Relaxed point defects in VNb2C2 (R-3m)

Each is one defect in a periodic cell, named by the atoms that it adds and removes. Nearby atoms may have rearranged, and its site needn't be the most stable one. Unless it was free, the lattice is the bulk crystal's, which may come from another functional.

One C vacancy (C23Nb24V12), relaxed in r2SCAN:
59
Lattice="4.6467 -8.0484 0 1.5489 6.2598 7.2323 -3.0978 -7.1541 7.2323" pbc="T T T"
V -0.001 -0.001 0.002
Nb 3.097 -7.154 2.374
Nb 1.538 -4.478 2.359
Nb 0 -1.789 2.374
Nb 3.086 -10.729 4.837
Nb 1.545 -8.06 4.837
Nb 3.11 -5.358 4.846
Nb 1.562 -2.677 4.846
Nb 3.1 -0.012 4.847
Nb 1.54 2.691 4.847
Nb 0.011 -5.359 4.866
Nb 4.65 -2.681 4.86
Nb -0.002 -0.001 4.916
C 1.549 -11.625 6.039
C 0 -8.943 6.039
C -1.545 -6.258 6.045
C 1.567 -6.27 6.045
C 0 -3.556 6.045
C 3.1 -3.576 6.042
C 4.65 -0.894 6.044
C 3.08 1.778 6.049
C 1.551 4.474 6.044
C 3.108 -8.936 6.076
C 4.647 -6.273 6.083
C 1.538 -0.887 6.083
V 1.569 -9.825 7.229
V -0.001 -7.155 7.23
V 3.017 -7.105 7.179
V -1.55 -4.471 7.23
V 1.556 -4.467 7.233
V 4.653 -4.488 7.238
V 0.002 -1.884 7.179
V 3.087 -1.775 7.238
V 1.633 0.943 7.176
V 4.647 0.889 7.231
V 3.094 3.579 7.231
C 1.549 -13.411 8.417
C -0.004 -10.733 8.409
C -1.546 -8.05 8.417
C 1.564 -8.048 8.417
C 0.002 -5.364 8.413
C 3.101 -5.372 8.415
C -1.541 -2.67 8.417
C 1.545 -2.676 8.415
C 4.649 -2.682 8.417
C 3.089 0 8.419
C 1.544 2.676 8.419
Nb 1.549 -11.618 9.592
Nb 0.006 -8.947 9.592
Nb 3.1 -8.941 9.621
Nb -1.547 -6.259 9.603
Nb 1.563 -6.265 9.589
Nb 0.002 -3.562 9.589
Nb 3.1 -3.576 9.594
Nb 1.539 -0.889 9.615
Nb 0 1.777 9.615
Nb 3.104 -7.154 12.092
Nb 1.539 -4.477 12.097
Nb 0.003 -1.783 12.092
